Relaxed point defects in CdInPSe (R3m)

Each is one defect in a periodic cell, named by the atoms that it adds and removes. Nearby atoms may have rearranged, and its site needn't be the most stable one. Unless it was free, the lattice is the bulk crystal's, which may come from another functional.

Cd in place of one P atom (Cd13In12P11Se12, charge +5), relaxed in r2SCAN:
48
Lattice="-8.4591 2.4419 -7.0149 -2.1148 -8.5468 -7.0149 -10.5739 1.221 7.0149" pbc="T T T"
In -10.538 -2.955 -10.618
Cd -10.603 -6.119 -8.695
Se -4.347 -7.272 -8.134
Se -14.88 -3.625 -8.107
Se -10.572 -3.614 -8.072
Se -6.239 -3.603 -8.093
Se -8.472 -0.123 -8.138
Cd -16.951 -4.917 -7.072
Cd -8.239 -4.752 -6.97
Cd -14.836 -1.237 -6.997
Cd -10.658 -0.99 -6.978
Cd -12.928 -4.786 -6.934
P -4.273 -4.875 -4.57
P -16.834 -4.798 -4.554
P -6.362 -1.261 -4.574
P -18.919 -1.188 -4.551
P -12.644 -4.915 -4.471
P -8.411 -4.859 -4.494
P -10.573 -1.342 -4.509
P -14.789 -1.214 -4.501
P -12.791 2.501 -4.506
In -14.768 -6.09 -3.787
In -10.496 -6.06 -3.755
In -12.747 -2.502 -3.756
In -4.243 -2.446 -3.796
In -14.884 1.198 -3.753
In -6.335 -6.072 -3.685
In -8.424 -2.456 -3.687
In -16.858 -2.405 -3.674
In -11.22 0.845 -3.583
In -5.71 0.896 -3.604
Se -10.54 -6.082 -1.106
Se -8.466 -2.527 -1.094
Se -4.307 -2.484 -1.148
Se -12.637 -2.41 -1.125
Se -6.301 1.202 -1.061
Se -14.752 1.253 -1.124
Se -10.64 1.179 -1.045
Cd -10.623 -3.67 -0.055
Cd -14.704 -3.631 -0.083
Cd -16.844 0.069 -0.088
Cd -4.078 -0.185 0.038
Cd -8.481 -0.254 0.078
Cd -12.922 -0.132 0.102
P -8.459 0.056 2.541
P -12.691 -0.001 2.571
In -10.539 -1.192 3.224
Cd -10.619 1.2 6.17

Cd in place of one P atom (Cd13In12P11Se12, charge -1), loosely relaxed in r2SCAN:
48
Lattice="-8.4591 2.4419 -7.0149 -2.1148 -8.5468 -7.0149 -10.5739 1.221 7.0149" pbc="T T T"
Cd -10.668 -6.159 -11.331
In -10.641 -3.509 -11.01
Se -10.567 -3.635 -8.194
Se -14.73 -3.652 -8.075
Se -6.385 -3.681 -8.119
Se -4.139 -7.381 -7.948
Se -8.462 0.12 -7.944
Cd -8.522 -4.918 -7.082
Cd -16.783 -4.914 -6.97
Cd -12.608 -4.863 -7.006
Cd -4.305 -4.888 -7.016
Cd -10.571 -1.263 -6.951
Cd -6.39 -1.275 -7.018
Cd -14.825 -1.231 -6.978
P -8.439 -4.876 -4.535
P -4.348 -4.802 -4.489
P -6.33 -1.368 -4.491
P -16.799 -4.922 -4.442
P -12.673 -4.92 -4.448
P -10.665 -1.28 -4.409
P -14.841 -1.241 -4.439
P -19.001 -1.098 -4.443
P -12.781 2.387 -4.405
In -6.248 1.08 -3.987
In -6.368 -6.151 -3.722
In -10.518 -6.071 -3.748
In -16.963 -2.471 -3.746
In -12.744 -2.499 -3.685
In -8.506 -2.445 -3.726
In -14.881 1.205 -3.681
In -14.74 -6.137 -3.612
In -4.276 -2.47 -3.59
In -10.704 1.14 -3.451
Se -6.317 1.212 -1.175
Se -10.307 -5.949 -1.098
Se -8.412 -2.379 -1.062
Se -12.726 -2.461 -1.017
Se -4.228 -2.44 -0.96
Se -14.837 1.2 -1.014
Se -10.698 1.151 -0.792
Cd -12.35 -7.111 -0.018
Cd -10.532 -3.524 0.041
Cd -8.403 0.061 0.013
Cd -4.269 0.024 0.069
Cd -12.822 -0.077 0.17
P -8.482 0.031 2.572
P -12.743 -0.031 2.691
In -10.57 -1.151 3.408

Cd in place of one P atom (Cd13In12P11Se12, charge -3), loosely relaxed in r2SCAN:
48
Lattice="-8.4591 2.4419 -7.0149 -2.1148 -8.5468 -7.0149 -10.5739 1.221 7.0149" pbc="T T T"
In -10.482 -4.149 -11.495
Cd -10.561 -6.096 -9.39
Se -4.244 -7.355 -8.078
Se -6.374 -3.681 -8.123
Se -14.738 -3.645 -8.083
Se -8.491 0.003 -8.081
Se -10.576 -3.683 -8
Cd -16.88 -4.825 -7.053
Cd -4.305 -4.907 -6.998
Cd -6.403 -1.273 -7.002
Cd -14.777 -1.206 -7.005
Cd -12.683 -4.903 -6.895
Cd -8.465 -4.887 -6.896
Cd -10.575 -1.248 -6.949
Cd -8.554 2.388 -6.655
P -16.899 -4.878 -4.52
P -4.122 -4.933 -4.47
P -19.015 -1.206 -4.52
P -14.778 -1.204 -4.457
P -6.334 -1.104 -4.475
In -6.72 1.541 -4.477
P -12.694 -4.91 -4.375
P -8.396 -4.848 -4.374
P -10.602 -1.217 -4.418
In -10.242 1.413 -4.372
P -12.7 2.415 -4.416
In -6.252 -6.118 -3.767
In -4.316 -2.491 -3.758
In -16.918 -2.443 -3.807
In -8.423 -2.358 -3.769
In -14.85 -6.116 -3.7
In -10.528 -6.076 -3.666
In -12.676 -2.452 -3.687
In -14.811 1.241 -3.69
Se -8.41 -2.395 -1.07
Se -4.208 -2.428 -1.056
Se -10.614 -6.129 -1.046
Se -12.699 -2.454 -1.025
Se -14.821 1.218 -1.026
Se -10.6 1.212 -0.989
Se -6.366 1.228 -0.984
Cd -10.502 -3.662 -0.039
Cd -12.715 -0.013 0.058
Cd -8.482 0.014 0.115
Cd -4.257 0.014 0.067
P -12.726 -0.02 2.586
P -8.49 0.012 2.637
In -10.609 -1.254 3.313

Cd in place of one P atom (Cd13In12P11Se12, charge +2, atomic moments summing to 0.5 μB), relaxed in r2SCAN:
48
Lattice="-8.4591 2.4419 -7.0149 -2.1148 -8.5468 -7.0149 -10.5739 1.221 7.0149" pbc="T T T"
Cd -10.56 -6.104 -11.498
In -10.641 -3.372 -10.656
Se -6.34 -3.661 -8.05
Se -4.297 -7.262 -8.022
Se -10.569 -3.674 -8.048
Se -14.811 -3.646 -8.03
Se -8.437 -0.091 -8.028
Cd -16.888 -4.917 -6.982
Cd -8.441 -4.871 -6.995
Cd -12.712 -4.832 -6.971
Cd -14.806 -1.219 -6.97
Cd -10.615 -1.23 -6.984
P -16.896 -4.857 -4.452
P -8.46 -4.886 -4.463
P -4.304 -4.809 -4.462
P -6.319 -1.328 -4.463
P -19.005 -1.218 -4.456
P -12.683 -4.883 -4.437
P -10.563 -1.29 -4.448
P -14.801 -1.216 -4.441
P -12.747 2.489 -4.448
In -14.8 -6.093 -3.692
In -10.559 -6.096 -3.719
In -12.727 -2.468 -3.665
In -16.904 -2.429 -3.662
In -4.2 -2.425 -3.654
In -14.85 1.207 -3.664
In -6.358 -6.063 -3.644
In -8.434 -2.478 -3.644
In -6.117 1.011 -3.646
In -10.979 0.991 -3.525
Se -10.502 -6.064 -1.033
Se -8.451 -2.455 -1.016
Se -12.671 -2.398 -1.026
Se -4.23 -2.441 -1.013
Se -14.76 1.218 -1.025
Se -6.353 1.234 -1.038
Se -10.528 1.251 -0.997
Cd -14.783 -3.582 0.03
Cd -10.591 -3.621 0.029
Cd -16.839 -0.024 0.03
Cd -8.426 -0.041 0.037
Cd -4.264 -0.028 0.031
Cd -12.664 0.017 0.077
P -12.669 0.012 2.606
P -8.459 0.007 2.572
In -10.562 -1.226 3.316
Cd -10.574 1.219 6.417

Cd in place of one P atom (Cd13In12P11Se12, charge +4, atomic moments summing to 0.5 μB), relaxed in r2SCAN:
48
Lattice="-8.4591 2.4419 -7.0149 -2.1148 -8.5468 -7.0149 -10.5739 1.221 7.0149" pbc="T T T"
In -10.567 -3.09 -10.612
Cd -10.635 -6.142 -9.448
Se -4.353 -7.265 -8.106
Se -14.832 -3.652 -8.075
Se -10.581 -3.737 -8.058
Se -6.283 -3.628 -8.071
Se -8.471 -0.135 -8.107
Cd -16.934 -4.908 -7.064
Cd -8.314 -4.801 -6.955
Cd -14.834 -1.24 -7.014
Cd -10.654 -1.136 -7.009
Cd -12.835 -4.86 -6.931
P -8.439 -4.871 -4.464
P -4.291 -4.86 -4.532
P -16.872 -4.811 -4.532
P -10.562 -1.292 -4.501
P -6.357 -1.284 -4.533
P -18.95 -1.218 -4.529
P -14.794 -1.214 -4.498
P -12.748 2.489 -4.5
P -12.663 -4.877 -4.439
In -14.787 -6.077 -3.763
In -4.209 -2.427 -3.762
In -10.537 -6.084 -3.746
In -6.36 -6.086 -3.67
In -8.452 -2.463 -3.671
In -16.866 -2.411 -3.664
In -12.728 -2.446 -3.72
In -10.903 1.035 -3.665
In -14.832 1.191 -3.717
In -5.844 0.943 -3.6
Se -10.548 -6.087 -1.083
Se -8.465 -2.477 -1.06
Se -4.279 -2.47 -1.117
Se -12.651 -2.405 -1.088
Se -14.756 1.238 -1.086
Se -10.591 1.208 -1.005
Se -6.41 1.252 -1.044
Cd -10.607 -3.661 -0.046
Cd -14.73 -3.618 -0.047
Cd -4.196 -0.111 0.006
Cd -16.845 0.041 -0.048
Cd -12.797 -0.059 0.063
Cd -8.505 -0.143 0.082
P -12.664 0.015 2.565
P -8.443 0.019 2.573
In -10.543 -1.222 3.251
Cd -10.632 1.189 6.217

Cd in place of one P atom (Cd13In12P11Se12, charge -2, atomic moments summing to 0.5 μB), loosely relaxed in r2SCAN:
48
Lattice="-8.4591 2.4419 -7.0149 -2.1148 -8.5468 -7.0149 -10.5739 1.221 7.0149" pbc="T T T"
Cd -10.695 -6.175 -11.529
In -10.472 -3.641 -10.813
Se -4.261 -7.33 -8.066
Se -6.331 -3.648 -8.068
Se -8.484 -0.015 -8.064
Se -14.761 -3.652 -8.048
Se -10.55 -3.617 -8.05
Cd -16.87 -4.89 -6.984
Cd -12.637 -4.893 -7.02
Cd -8.465 -4.882 -7.021
Cd -14.788 -1.217 -6.968
Cd -4.276 -4.912 -6.935
Cd -10.59 -1.23 -6.899
Cd -6.397 -1.233 -6.934
P -12.664 -4.955 -4.468
P -16.785 -4.864 -4.464
P -8.369 -4.829 -4.48
P -18.946 -1.111 -4.463
P -4.209 -4.884 -4.414
P -10.677 -1.331 -4.375
P -14.793 -1.214 -4.429
P -6.336 -1.194 -4.413
P -12.827 2.405 -4.369
In -10.474 -6.043 -3.769
In -6.278 1.303 -3.776
In -14.766 -6.149 -3.698
In -6.302 -6.134 -3.706
In -12.744 -2.548 -3.674
In -4.328 -2.495 -3.67
In -16.898 -2.432 -3.72
In -8.461 -2.387 -3.703
In -14.922 1.229 -3.678
In -10.709 1.135 -3.629
Se -10.437 -6.026 -1.121
Se -12.721 -2.483 -1.01
Se -8.423 -2.41 -1.031
Se -4.217 -2.437 -0.996
Se -14.853 1.211 -1.012
Se -6.282 1.218 -1.021
Se -10.667 1.163 -0.92
Cd -12.579 -7.253 -0.191
Cd -10.551 -3.618 0.032
Cd -8.436 0.05 -0.001
Cd -12.775 -0.05 0.092
Cd -4.235 -0.019 0.123
P -12.767 -0.042 2.62
P -8.509 0.06 2.55
In -10.596 -1.163 3.318

Cd in place of one In atom (Cd13In11P12Se12, charge -1), relaxed in r2SCAN:
48
Lattice="-8.4591 2.4419 -7.0149 -2.1148 -8.5468 -7.0149 -10.5739 1.221 7.0149" pbc="T T T"
P -10.587 -6.119 -11.478
In -10.566 -3.675 -10.728
Se -4.224 -7.335 -8.073
Se -14.802 -3.666 -8.094
Se -10.571 -3.672 -8.075
Se -6.325 -3.653 -8.088
Se -8.464 0.002 -8.076
Cd -21.122 -4.875 -7.007
Cd -16.938 -4.866 -7.011
Cd -12.708 -4.883 -6.994
Cd -8.439 -4.876 -7.003
Cd -10.579 -1.227 -7.016
P -16.919 -4.888 -4.467
P -12.694 -4.893 -4.476
P -8.445 -4.881 -4.487
P -4.21 -4.885 -4.484
P -19.034 -1.23 -4.471
P -14.794 -1.22 -4.486
P -10.571 -1.234 -4.476
P -6.332 -1.212 -4.484
P -12.693 2.445 -4.474
In -14.788 -6.089 -3.73
Cd -10.568 -6.108 -3.741
In -6.35 -6.08 -3.745
In -12.695 -2.476 -3.743
In -8.438 -2.467 -3.747
In -16.906 -2.44 -3.733
In -4.217 -2.44 -3.728
In -14.832 1.226 -3.744
In -10.59 1.206 -3.715
In -6.344 1.224 -3.714
Se -8.466 -2.452 -1.081
Se -12.674 -2.439 -1.07
Se -4.231 -2.442 -1.066
Se -14.791 1.231 -1.07
Se -10.567 1.221 -1.061
Se -6.352 1.223 -1.06
Se -10.571 -6.113 -1.036
Cd -14.791 -3.668 -0.013
Cd -10.578 -3.703 -0.001
Cd -6.362 -3.672 -0.012
Cd -16.914 0.013 -0.013
Cd -12.692 -0.003 -0.002
Cd -8.467 -0.032 0.017
Cd -4.237 0.002 0
P -12.679 0 2.541
P -8.466 -0.009 2.535
In -10.547 -1.227 3.281

In in place of one Se atom (Cd12In13P12Se11, charge +1), relaxed in r2SCAN:
48
Lattice="-8.4591 2.4419 -7.0149 -2.1148 -8.5468 -7.0149 -10.5739 1.221 7.0149" pbc="T T T"
P -10.562 -6.116 -11.396
In -10.555 -3.6 -10.849
Se -6.404 -3.702 -8.163
Se -10.571 -3.608 -8.177
Se -8.467 -0.153 -8.17
Se -4.158 -7.322 -8.071
Se -14.884 -3.623 -8.107
Cd -12.691 -4.8 -7.099
Cd -8.532 -4.852 -7.014
Cd -10.661 -1.265 -6.962
Cd -6.333 -1.347 -6.99
Cd -16.569 -5.16 -6.83
Cd -8.799 2.169 -6.82
P -12.709 -4.79 -4.559
P -4.256 -4.871 -4.518
P -8.482 -4.783 -4.481
P -14.857 -1.167 -4.544
P -6.303 -1.199 -4.473
P -12.659 2.475 -4.476
P -16.882 -4.916 -4.38
P -10.577 -1.201 -4.443
In -6.395 -6.058 -3.766
In -16.956 -2.414 -3.816
In -12.767 -2.365 -3.753
In -14.791 1.255 -3.799
In -14.706 -6.114 -3.716
In -8.412 -2.364 -3.668
In -4.198 -2.449 -3.726
In -6.32 1.202 -3.673
In -10.593 1.219 -3.646
In -10.629 -5.449 -3.214
In -16.866 3.114 -1.432
Se -12.693 -2.486 -1.11
Se -4.233 -2.432 -1.071
Se -14.703 1.02 -1.088
Se -8.534 -2.328 -1.004
Se -6.322 1.231 -1.01
Se -10.537 1.257 -0.996
Cd -10.592 -4.087 -0.545
Cd -6.419 -3.594 -0.062
Cd -14.842 -3.614 -0.04
Cd -12.544 -0.136 0.032
Cd -4.201 0 -0.003
Cd -8.431 0.108 0.151
P -10.567 -3.753 2.176
P -12.654 -0.012 2.549
P -8.463 0.235 2.798
In -10.527 -1.321 3.09

In in place of one Se atom (Cd12In13P12Se11, charge +3), relaxed in r2SCAN:
48
Lattice="-8.4591 2.4419 -7.0149 -2.1148 -8.5468 -7.0149 -10.5739 1.221 7.0149" pbc="T T T"
P -10.554 -6.097 -11.369
In -10.613 -3.634 -10.713
Se -4.197 -7.288 -8.093
Se -6.327 -3.686 -8.101
Se -14.833 -3.623 -8.127
Se -10.564 -3.631 -8.069
Se -8.393 0.013 -8.1
Cd -8.449 -4.868 -7.071
Cd -12.713 -4.832 -7.08
Cd -4.247 -4.874 -6.983
Cd -14.745 -1.209 -7.019
Cd -10.626 -1.24 -6.988
Cd -6.339 -1.343 -6.945
Cd -16.57 -5.011 -6.827
Cd -8.835 2.304 -6.778
P -8.416 -4.855 -4.516
P -4.248 -4.887 -4.469
P -12.748 -4.834 -4.514
P -14.791 -1.246 -4.501
P -10.55 -1.185 -4.471
P -12.638 2.431 -4.505
P -16.936 -4.892 -4.388
P -19.037 -1.256 -4.446
P -6.347 -1.237 -4.442
In -10.584 -6.007 -4.224
In -6.341 -6.142 -3.767
In -14.714 1.18 -3.82
In -14.798 -6.132 -3.714
In -4.248 -2.466 -3.703
In -16.889 -2.429 -3.721
In -12.648 -2.396 -3.748
In -8.474 -2.424 -3.728
In -6.343 1.175 -3.672
In -10.565 1.224 -3.644
Se -8.444 -2.521 -1.07
Se -12.732 -2.446 -1.102
Se -4.194 -2.423 -1.068
Se -14.857 1.214 -1.114
Se -10.565 1.229 -1
Se -6.335 1.215 -1.027
Cd -8.437 -0.057 -0.076
Cd -12.666 -0.023 -0.006
Cd -4.209 0.007 -0.027
Cd -10.615 -3.29 0.122
P -12.737 0.002 2.519
P -8.46 -0.018 2.569
In -10.659 -1.245 3.241
In -8.46 0.811 5.397

In in place of one Se atom (Cd12In13P12Se11, charge -1), loosely relaxed in r2SCAN:
48
Lattice="-8.4591 2.4419 -7.0149 -2.1148 -8.5468 -7.0149 -10.5739 1.221 7.0149" pbc="T T T"
P -10.562 -6.057 -11.255
In -10.571 -3.582 -10.598
Se -14.894 -3.728 -8.141
Se -6.375 -3.561 -8.131
Se -4.207 -7.305 -7.991
Se -10.58 -3.478 -7.978
Se -8.348 0.429 -8.001
Cd -8.469 -4.906 -7.221
Cd -12.738 -4.825 -7.126
Cd -10.442 -0.965 -7.029
Cd -16.89 -5.173 -6.79
P -8.402 -4.868 -4.702
P -12.704 -4.858 -4.606
P -14.802 -1.21 -4.563
P -4.221 -4.868 -4.492
P -10.553 -1.186 -4.492
P -6.363 -1.215 -4.469
P -12.672 2.436 -4.476
P -19.049 -1.169 -4.418
P -16.843 -4.934 -4.297
In -10.538 -6.058 -3.93
In -6.362 -6.088 -3.78
In -8.474 -2.503 -3.756
In -16.909 -2.423 -3.773
In -12.69 -2.436 -3.797
In -14.816 1.228 -3.756
In -4.23 -2.425 -3.729
In -10.582 1.222 -3.658
In -14.698 -6.111 -3.637
In -6.315 1.204 -3.638
In -10.243 -6.419 -1.276
Se -8.719 -2.795 -1.108
Se -4.257 -2.457 -1.071
Se -12.743 -2.416 -1.131
Se -14.716 1.045 -1.091
Se -6.4 1.101 -1.003
Se -10.538 1.212 -1.019
Cd -6.424 -3.722 -0.091
Cd -8.541 -0.331 -0.124
Cd -14.875 -3.588 -0.035
Cd -4.212 -0.021 0.002
Cd -16.973 0.103 -0.014
Cd -11.076 -4.075 0.1
Cd -12.614 -0.059 0.05
Cd -12.529 -6.727 0.327
P -8.446 -0.031 2.383
P -12.658 0.002 2.587
In -10.507 -1.172 3.359

In in place of one Se atom (Cd12In13P12Se11, charge -3), loosely relaxed in r2SCAN:
48
Lattice="-8.4591 2.4419 -7.0149 -2.1148 -8.5468 -7.0149 -10.5739 1.221 7.0149" pbc="T T T"
P -10.659 -6.178 -11.386
In -10.544 -3.702 -10.749
Se -10.546 -3.804 -8.094
Se -14.607 -3.588 -8.147
Se -8.621 -0.161 -8.082
Se -4.309 -7.384 -8.016
Se -6.148 -3.544 -8.017
Cd -8.283 -4.841 -7.153
Cd -12.691 -5.033 -7.068
Cd -10.677 -1.388 -7.019
Cd -8.558 2.315 -6.913
Cd -16.818 -4.283 -6.795
P -12.692 -4.938 -4.561
P -8.401 -4.883 -4.642
P -4.193 -4.904 -4.497
P -10.604 -1.286 -4.485
P -19.004 -1.248 -4.454
P -6.328 -1.202 -4.511
P -12.733 2.42 -4.47
P -14.768 -1.216 -4.434
P -16.837 -4.876 -4.32
In -10.512 -6.126 -3.76
In -6.343 -6.1 -3.774
In -8.431 -2.481 -3.793
In -6.331 1.243 -3.75
In -14.745 -6.177 -3.677
In -12.691 -2.544 -3.654
In -4.217 -2.449 -3.75
In -10.65 1.148 -3.671
In -14.893 1.253 -3.678
In -16.893 -2.416 -3.633
Se -8.424 -2.5 -1.156
In -10.637 -6.614 -1.142
Se -4.223 -2.433 -1.081
Se -6.401 1.227 -1.092
Se -12.442 -2.638 -1.024
Se -10.761 1.078 -1.04
Se -14.929 1.628 -1.046
Cd -13.079 -0.145 -0.186
Cd -8.553 -0.087 -0.149
Cd -10.309 -4.166 0.004
Cd -14.633 -3.706 -0.031
Cd -6.333 -3.625 0.022
Cd -4.326 -0.003 0.008
Cd -16.91 0.182 -0.046
P -8.505 -0.054 2.354
P -12.711 -0.026 2.437
In -10.593 -1.236 3.256

In in place of one Se atom (Cd12In13P12Se11, charge +2, atomic moments summing to 0.5 μB), relaxed in r2SCAN:
48
Lattice="-8.4591 2.4419 -7.0149 -2.1148 -8.5468 -7.0149 -10.5739 1.221 7.0149" pbc="T T T"
P -10.569 -6.115 -11.309
In -10.616 -3.627 -10.731
Se -4.189 -7.3 -8.101
Se -14.895 -3.655 -8.134
Se -6.351 -3.659 -8.095
Se -10.577 -3.597 -8.09
Se -8.349 0.088 -8.117
Cd -8.488 -4.873 -7.078
Cd -12.731 -4.846 -7.145
Cd -4.264 -4.87 -7.009
Cd -14.758 -1.245 -7.03
Cd -10.568 -1.191 -7.017
Cd -16.652 -5.063 -6.796
Cd -8.922 2.278 -6.691
P -12.753 -4.846 -4.603
P -8.476 -4.881 -4.542
P -4.264 -4.892 -4.487
P -19.028 -1.266 -4.461
P -14.791 -1.238 -4.508
P -10.548 -1.199 -4.491
P -6.337 -1.243 -4.475
P -12.651 2.428 -4.503
P -16.903 -4.915 -4.343
In -10.643 -6.016 -3.907
In -6.387 -6.123 -3.781
In -8.459 -2.458 -3.771
In -12.661 -2.433 -3.791
In -14.761 1.201 -3.82
In -14.755 -6.154 -3.743
In -4.232 -2.466 -3.718
In -16.878 -2.441 -3.719
In -6.327 1.161 -3.68
In -10.598 1.197 -3.625
In -10.605 -7.374 -1.364
Se -12.699 -2.517 -1.128
Se -8.417 -2.497 -1.107
Se -4.199 -2.438 -1.076
Se -14.772 1.175 -1.132
Se -10.562 1.197 -1
Se -6.316 1.216 -1.042
Cd -8.411 -0.038 -0.051
Cd -12.668 -0.084 -0.023
Cd -16.86 -0.047 0.023
Cd -4.212 -0.007 -0.022
Cd -10.557 -3.314 0.098
P -12.701 -0.035 2.512
P -8.447 -0.013 2.511
In -10.576 -1.236 3.217

In in place of one Se atom (Cd12In13P12Se11, charge -2, atomic moments summing to 0.5 μB), loosely relaxed in r2SCAN:
48
Lattice="-8.4591 2.4419 -7.0149 -2.1148 -8.5468 -7.0149 -10.5739 1.221 7.0149" pbc="T T T"
P -10.605 -6.089 -11.322
In -10.576 -3.629 -10.642
Se -14.739 -3.688 -8.149
Se -6.292 -3.553 -8.112
Se -4.274 -7.32 -7.99
Se -10.54 -3.591 -8.014
Se -8.467 0.231 -7.999
Cd -8.371 -4.883 -7.18
Cd -12.673 -4.89 -7.088
Cd -10.527 -1.114 -7.028
Cd -16.817 -4.936 -6.867
P -8.425 -4.88 -4.671
P -12.711 -4.88 -4.58
P -4.218 -4.87 -4.487
P -14.801 -1.208 -4.536
P -10.579 -1.214 -4.486
P -6.354 -1.21 -4.491
P -12.705 2.436 -4.477
P -19.048 -1.174 -4.37
P -16.847 -4.916 -4.341
In -10.558 -6.095 -3.819
In -6.369 -6.083 -3.777
In -12.701 -2.464 -3.759
In -8.463 -2.494 -3.769
In -16.906 -2.429 -3.752
In -4.231 -2.424 -3.728
In -14.85 1.238 -3.735
In -10.611 1.206 -3.673
In -6.329 1.227 -3.708
In -14.73 -6.11 -3.63
In -10.348 -6.297 -1.17
Se -8.622 -2.646 -1.13
Se -4.269 -2.46 -1.07
Se -12.686 -2.436 -1.101
Se -14.748 1.181 -1.077
Se -6.389 1.165 -1.058
Se -10.585 1.183 -1.031
Cd -6.437 -3.705 -0.068
Cd -8.502 -0.227 -0.133
Cd -14.802 -3.617 -0.024
Cd -12.704 -0.053 0.026
Cd -4.272 -0.03 0.002
Cd -16.953 0.126 -0.03
Cd -10.878 -3.995 0.137
Cd -12.583 -6.938 0.206
P -8.471 -0.03 2.378
P -12.67 0.004 2.574
In -10.528 -1.176 3.368

In in place of one P atom (Cd12In13P11Se12, charge -2), loosely relaxed in r2SCAN:
48
Lattice="-8.4591 2.4419 -7.0149 -2.1148 -8.5468 -7.0149 -10.5739 1.221 7.0149" pbc="T T T"
In -10.634 -6.136 -11.687
In -10.481 -3.649 -10.693
Se -4.31 -7.297 -8.194
Se -8.473 -0.074 -8.189
Se -14.793 -3.659 -8.079
Se -6.307 -3.639 -8.101
Se -10.546 -3.575 -7.992
Cd -12.658 -4.875 -7.054
Cd -8.431 -4.868 -7.057
Cd -16.948 -4.876 -7.046
Cd -4.249 -4.932 -6.973
Cd -14.793 -1.218 -7.016
Cd -6.396 -1.208 -6.975
Cd -10.567 -1.153 -6.918
P -16.841 -4.864 -4.525
P -12.662 -4.927 -4.514
P -8.361 -4.828 -4.518
P -18.977 -1.161 -4.524
P -14.792 -1.215 -4.478
P -4.184 -4.891 -4.444
P -10.643 -1.278 -4.396
P -6.328 -1.178 -4.445
P -12.769 2.408 -4.393
In -14.788 -6.123 -3.803
In -10.474 -6.048 -3.829
In -16.903 -2.433 -3.762
In -6.293 -6.122 -3.735
In -12.723 -2.518 -3.724
In -4.303 -2.484 -3.724
In -8.447 -2.391 -3.737
In -14.884 1.228 -3.723
In -6.288 1.295 -3.678
In -10.646 1.175 -3.61
Se -10.51 -6.068 -1.21
Se -12.717 -2.479 -1.062
Se -8.448 -2.439 -1.065
Se -14.846 1.215 -1.061
Se -4.221 -2.436 -1.044
Se -6.256 1.201 -0.977
Se -10.65 1.174 -0.925
Cd -10.582 -3.692 -0.031
Cd -12.778 -0.053 0.033
Cd -8.434 0.015 -0.038
Cd -4.171 -0.029 0.099
P -8.48 0.043 2.502
P -12.745 -0.035 2.554
In -10.579 -1.199 3.218
Cd -10.581 1.227 6.731

In in place of one P atom (Cd12In13P11Se12, charge -1, atomic moments summing to 0.5 μB), loosely relaxed in r2SCAN:
48
Lattice="-8.4591 2.4419 -7.0149 -2.1148 -8.5468 -7.0149 -10.5739 1.221 7.0149" pbc="T T T"
In -10.623 -6.131 -11.554
In -10.508 -3.547 -10.782
Se -4.293 -7.298 -8.109
Se -14.771 -3.657 -8.072
Se -6.334 -3.654 -8.092
Se -10.55 -3.636 -8.074
Se -8.47 -0.064 -8.109
Cd -12.649 -4.906 -7.053
Cd -16.888 -4.89 -7.019
Cd -8.455 -4.881 -7.027
Cd -4.25 -4.876 -6.977
Cd -14.788 -1.217 -7.013
Cd -10.601 -1.242 -6.96
Cd -6.351 -1.235 -6.979
P -16.797 -4.868 -4.496
P -12.653 -4.938 -4.505
P -4.229 -4.857 -4.454
P -8.391 -4.844 -4.488
P -14.799 -1.218 -4.474
P -6.318 -1.232 -4.456
P -18.958 -1.125 -4.495
P -10.653 -1.331 -4.437
P -12.82 2.429 -4.436
In -14.754 -6.133 -3.75
In -10.491 -6.057 -3.764
In -10.741 1.122 -3.758
In -6.212 1.222 -3.767
In -6.308 -6.119 -3.718
In -12.741 -2.527 -3.715
In -4.268 -2.466 -3.706
In -16.904 -2.435 -3.74
In -8.453 -2.403 -3.719
In -14.901 1.219 -3.716
Se -10.501 -6.064 -1.109
Se -12.706 -2.463 -1.057
Se -8.435 -2.424 -1.059
Se -14.83 1.218 -1.057
Se -6.308 1.229 -1.059
Se -4.213 -2.43 -1.04
Se -10.62 1.19 -1.05
Cd -10.567 -3.634 -0.004
Cd -12.715 -0.015 0.008
Cd -8.455 0.036 -0.039
Cd -4.259 -0.01 0.056
P -12.724 -0.021 2.546
P -8.488 0.057 2.51
In -10.573 -1.166 3.264
Cd -10.573 1.226 6.692

In in place of one Cd atom (Cd11In13P12Se12, charge +1), relaxed in r2SCAN:
48
Lattice="-8.4591 2.4419 -7.0149 -2.1148 -8.5468 -7.0149 -10.5739 1.221 7.0149" pbc="T T T"
P -10.572 -6.103 -11.528
In -10.578 -3.628 -10.743
Se -4.203 -7.337 -8.055
Se -14.817 -3.658 -8.075
Se -10.57 -3.662 -8.094
Se -6.357 -3.666 -8.073
Se -8.453 0.027 -8.057
Cd -16.893 -4.91 -6.993
Cd -12.696 -4.879 -7.033
Cd -8.476 -4.888 -7.006
Cd -10.61 -1.234 -7.014
P -16.907 -4.886 -4.457
P -12.687 -4.879 -4.488
P -8.47 -4.892 -4.465
P -4.243 -4.885 -4.477
P -19.025 -1.214 -4.462
P -14.802 -1.221 -4.479
P -10.571 -1.23 -4.483
P -6.35 -1.233 -4.474
P -12.694 2.447 -4.482
In -14.782 -6.116 -3.751
In -10.589 -6.115 -3.75
In -6.353 -6.108 -3.711
In -8.464 -2.452 -3.713
In -16.906 -2.439 -3.713
In -12.691 -2.439 -3.723
In -4.23 -2.445 -3.721
In -14.799 1.216 -3.721
In -10.601 1.204 -3.733
In -6.319 1.199 -3.728
Se -8.469 -2.457 -1.061
Se -12.691 -2.443 -1.068
Se -4.23 -2.437 -1.07
Se -14.803 1.222 -1.066
Se -10.558 1.231 -1.084
Se -6.347 1.231 -1.079
Se -10.598 -6.124 -1.034
Cd -6.351 -3.661 -0.003
Cd -14.81 -3.629 0.007
Cd -10.593 -3.638 0.016
Cd -16.888 -0.017 0.01
Cd -12.679 0.005 -0.025
Cd -8.461 -0.013 -0.021
Cd -4.268 -0.016 0.002
P -12.694 -0.004 2.523
P -8.452 -0.005 2.525
In -10.571 -1.2 3.26
In -10.579 1.216 6.977
